Relaxed structures: CsK2AgO2

In CsK2AgO2, every Cs atom was replaced by Li, Na or Rb. Each began in the structure of CsK2AgO2, and the atoms and the lattice relaxed within its symmetry.

CsK2AgO2 (I4/mmm), relaxed in PBEsol (Quantum ESPRESSO) (doubtful: two programs disagree under PBEsol):
{"group": "I4/mmm", "cell": {"a": 5.351, "c": 9.724}, "sites": [["Ag", "2b", 0, 0, 0.5], ["Cs", "2a", 0, 0, 0], ["K", "4d", 0, 0.5, 0.25], ["O", "4e", 0, 0, 0.2944]]}

CsK2AgO2 (I4/mmm), relaxed in r2SCAN+D3(BJ) (VASP):
{"group": "I4/mmm", "cell": {"a": 5.321, "c": 9.884}, "sites": [["Ag", "2b", 0, 0, 0.5], ["Cs", "2a", 0, 0, 0], ["K", "4d", 0, 0.5, 0.25], ["O", "4e", 0, 0, 0.2974]]}

CsK2AgO2 (I4/mmm), relaxed in HSE12s (VASP):
{"group": "I4/mmm", "cell": {"a": 5.394, "c": 9.88}, "sites": [["Ag", "2b", 0, 0, 0.5], ["Cs", "2a", 0, 0, 0], ["K", "4d", 0, 0.5, 0.25], ["O", "4e", 0, 0, 0.2974]]}

CsK2AgO2 (I4/mmm), relaxed in HSE06 (VASP):
{"group": "I4/mmm", "cell": {"a": 5.419, "c": 9.927}, "sites": [["Ag", "2b", 0, 0, 0.5], ["Cs", "2a", 0, 0, 0], ["K", "4d", 0, 0.5, 0.25], ["O", "4e", 0, 0, 0.2978]]}

LiK2AgO2 (I4/mmm), relaxed in PBEsol (Quantum ESPRESSO):
{"group": "I4/mmm", "cell": {"a": 5.548, "c": 7.507}, "sites": [["Ag", "2a", 0, 0, 0], ["K", "4d", 0, 0.5, 0.25], ["Li", "2b", 0, 0, 0.5], ["O", "4e", 0, 0, 0.2665]]}

LiK2AgO2 (I4/mmm), relaxed in r2SCAN+D3(BJ) (VASP):
{"group": "I4/mmm", "cell": {"a": 5.524, "c": 7.51}, "sites": [["Ag", "2b", 0, 0, 0.5], ["K", "4d", 0, 0.5, 0.25], ["Li", "2a", 0, 0, 0], ["O", "4e", 0, 0, 0.2325]]}

LiK2AgO2 (I4/mmm), relaxed in HSE12s (VASP):
{"group": "I4/mmm", "cell": {"a": 5.6, "c": 7.504}, "sites": [["Ag", "2a", 0, 0, 0], ["K", "4d", 0, 0.5, 0.25], ["Li", "2b", 0, 0, 0.5], ["O", "4e", 0, 0, 0.2677]]}

LiK2AgO2 (I4/mmm), relaxed in HSE06 (VASP):
{"group": "I4/mmm", "cell": {"a": 5.626, "c": 7.529}, "sites": [["Ag", "2a", 0, 0, 0], ["K", "4d", 0, 0.5, 0.25], ["Li", "2b", 0, 0, 0.5], ["O", "4e", 0, 0, 0.2674]]}

NaK2AgO2 (I4/mmm), relaxed in PBEsol (Quantum ESPRESSO):
{"group": "I4/mmm", "cell": {"a": 5.487, "c": 8.328}, "sites": [["Ag", "2b", 0, 0, 0.5], ["K", "4d", 0, 0.5, 0.25], ["Na", "2a", 0, 0, 0], ["O", "4e", 0, 0, 0.2603]]}

NaK2AgO2 (I4/mmm), relaxed in r2SCAN+D3(BJ) (VASP):
{"group": "I4/mmm", "cell": {"a": 5.469, "c": 8.293}, "sites": [["Ag", "2b", 0, 0, 0.5], ["K", "4d", 0, 0.5, 0.25], ["Na", "2a", 0, 0, 0], ["O", "4e", 0, 0, 0.2585]]}

NaK2AgO2 (I4/mmm), relaxed in HSE12s (VASP):
{"group": "I4/mmm", "cell": {"a": 5.546, "c": 8.303}, "sites": [["Ag", "2b", 0, 0, 0.5], ["K", "4d", 0, 0.5, 0.25], ["Na", "2a", 0, 0, 0], ["O", "4e", 0, 0, 0.2587]]}

NaK2AgO2 (I4/mmm), relaxed in HSE06 (VASP):
{"group": "I4/mmm", "cell": {"a": 5.572, "c": 8.328}, "sites": [["Ag", "2b", 0, 0, 0.5], ["K", "4d", 0, 0.5, 0.25], ["Na", "2a", 0, 0, 0], ["O", "4e", 0, 0, 0.2589]]}

RbK2AgO2 (I4/mmm), relaxed in PBEsol (Quantum ESPRESSO) (doubtful: two programs disagree under PBEsol):
{"group": "I4/mmm", "cell": {"a": 5.362, "c": 9.437}, "sites": [["Ag", "2b", 0, 0, 0.5], ["K", "4d", 0, 0.5, 0.25], ["O", "4e", 0, 0, 0.2887], ["Rb", "2a", 0, 0, 0]]}

RbK2AgO2 (I4/mmm), relaxed in r2SCAN+D3(BJ) (VASP):
{"group": "I4/mmm", "cell": {"a": 5.34, "c": 9.485}, "sites": [["Ag", "2b", 0, 0, 0.5], ["K", "4d", 0, 0.5, 0.25], ["O", "4e", 0, 0, 0.2895], ["Rb", "2a", 0, 0, 0]]}

RbK2AgO2 (I4/mmm), relaxed in HSE12s (VASP):
{"group": "I4/mmm", "cell": {"a": 5.414, "c": 9.496}, "sites": [["Ag", "2b", 0, 0, 0.5], ["K", "4d", 0, 0.5, 0.25], ["O", "4e", 0, 0, 0.2897], ["Rb", "2a", 0, 0, 0]]}

RbK2AgO2 (I4/mmm), relaxed in HSE06 (VASP):
{"group": "I4/mmm", "cell": {"a": 5.437, "c": 9.534}, "sites": [["Ag", "2b", 0, 0, 0.5], ["K", "4d", 0, 0.5, 0.25], ["O", "4e", 0, 0, 0.29], ["Rb", "2a", 0, 0, 0]]}
